Relaxed surfaces of NaAgGeO3 (P212121)

Miller indices refer to the conventional cell with roughly a = 4.7 Å, b = 6.8 Å, c = 10.5 Å. A slab's termination, or an adsorbate's site, needn't be the most stable one. Unless it was free, the lattice is the bulk crystal's, which may come from another functional.

A (120) slab (16 Ag, 16 Ge, 16 Na and 48 O atoms), relaxed in r2SCAN with the first 44 atoms held:
96
Lattice="10.3295 0 0 0 11.6888 0 0 0 26.6907" pbc="T T F"
O 2.175 6.498 11.223
O 9.806 11.539 11.345
O 8.154 9.187 11.511
O 0.694 8.935 11.583
Ag 1.162 1.042 11.788
Ge 4.453 1.234 11.808
Ag 9.168 3.974 11.775
Na 2.38 4.194 11.829
Na 2.785 10.05 11.838
Ge 0.712 7.157 11.872
Na 7.949 1.14 11.992
Ge 5.877 4.033 11.959
Na 7.545 6.995 12.001
Ge 9.618 9.956 12.023
Ag 6.326 10.148 12.043
Ag 4.003 7.216 12.055
O 5.859 2.255 12.248
O 2.989 2.003 12.319
O 4.641 11.339 12.485
O 7.34 4.691 12.607
O 4.47 4.673 12.868
O 5.688 7.892 13.131
O 0.523 6.818 13.56
O 9.635 10.037 13.822
O 2.175 10.018 14.084
O 9.806 3.37 14.206
O 0.694 0.766 14.443
O 8.154 1.018 14.371
Ag 1.162 4.562 14.648
Ag 9.168 7.494 14.635
Na 2.785 1.881 14.699
Ge 4.453 4.753 14.668
Na 2.38 7.714 14.689
Ge 0.712 10.677 14.732
Ge 5.877 7.553 14.819
Ge 9.618 1.787 14.883
Ag 6.326 1.979 14.903
Na 7.949 4.659 14.852
Na 7.545 10.515 14.862
Ag 4.003 10.735 14.916
O 5.859 5.775 15.108
O 2.989 5.523 15.18
O 4.641 3.17 15.345
O 7.34 8.211 15.468
O 4.638 11.103 7.772
O 4.162 7.922 8.215
O 9.54 2.805 8.355
O 2.118 3.167 8.423
Na 2.639 0.84 8.538
O 9.478 8.114 8.542
O 0.358 5.452 8.656
Ag 5.978 6.91 8.724
Ge 4.087 9.579 8.674
Na 2.461 6.476 8.832
Na 7.462 3.643 8.866
Ag 0.874 9.164 8.898
Ge 0.553 3.675 9.036
O 7.77 5.87 9.044
Ge 9.359 6.518 9.207
Na 7.901 9.623 9.235
Ge 5.641 11.626 9.193
O 7.27 0.377 9.257
Ag 3.852 3.75 9.349
O 2.611 10.17 9.385
Ag 9.587 1.004 9.468
O 5.475 9.905 9.802
O 4.507 1.063 10.009
O 5.614 4.305 10.268
O 0.587 3.446 10.786
O 9.62 6.553 11.009
O 4.455 8.156 15.682
O 5.752 11.263 15.905
O 0.449 10.404 16.423
O 9.672 1.958 16.682
O 0.31 4.805 16.889
Ag 4.422 2.017 17.223
O 7.776 4.539 17.306
Ag 9.017 10.959 17.342
O 2.105 2.644 17.433
Ge 0.476 3.083 17.498
Na 2.736 5.087 17.456
Ge 4.194 8.192 17.484
O 2.605 8.84 17.647
Ge 5.718 11.035 17.655
Ag 6.039 5.546 17.792
Na 2.298 11.066 17.824
Na 7.626 8.233 17.859
Ge 9.252 5.131 18.017
Ag 0.814 7.799 17.967
O 5.523 9.258 18.035
O 4.313 6.596 18.148
Na 7.803 2.181 18.152
O 4.375 0.216 18.336
O 7.283 11.543 18.267
O 9.327 6.787 18.475
O 9.803 3.607 18.918

A (010) slab (8 Ag, 8 Ge, 8 Na and 24 O atoms), relaxed in r2SCAN:
48
Lattice="4.5355 0 0 0 10.3295 0 0 0 31.3904" pbc="T T F"
Ag 2.408 1.196 7.826
O 0.806 10.111 7.928
Na 0.491 8.013 8.885
O 3.865 2.038 9.214
Ge 0.104 0.503 9.35
O 3.539 9.47 9.796
O 1.291 0.592 10.721
Na 2.333 2.796 10.903
O 1.418 8.045 10.964
Ge 2.343 9.521 11.102
Ag 2.569 6.327 11.232
O 3.702 4.623 11.472
O 3.108 9.713 12.64
Ag 4.327 1.097 12.881
Na 0.036 7.881 12.934
O 0.895 2.905 13.004
Ge 4.497 4.362 12.988
O 1.031 5.757 13.361
O 3.302 4.331 14.343
O 3.161 7.194 14.642
Ge 2.237 5.731 14.7
Na 2.244 2.219 14.789
Ag 2.061 9.006 14.859
O 0.823 0.356 15.165
O 1.445 5.521 16.226
Ag 0.207 3.841 16.531
Na 0.024 7.384 16.601
Ge 0.031 0.566 16.69
O 3.642 2.03 16.749
O 3.501 9.496 17.047
O 1.236 0.593 18.029
O 1.373 8.07 18.387
Ge 2.306 9.527 18.403
Na 2.232 2.717 18.457
Ag 2.476 6.261 18.509
O 3.696 4.548 18.751
O 3.101 9.787 19.918
Ag 4.234 1.162 20.159
Ge 4.461 4.357 20.289
O 0.85 2.881 20.426
Na 4.47 7.961 20.487
O 0.977 5.757 20.669
O 3.264 4.305 21.594
Ge 2.164 5.668 22.041
O 2.938 7.202 22.177
Na 1.777 2.849 22.505
O 1.461 4.947 23.462
Ag 4.395 6.36 23.564
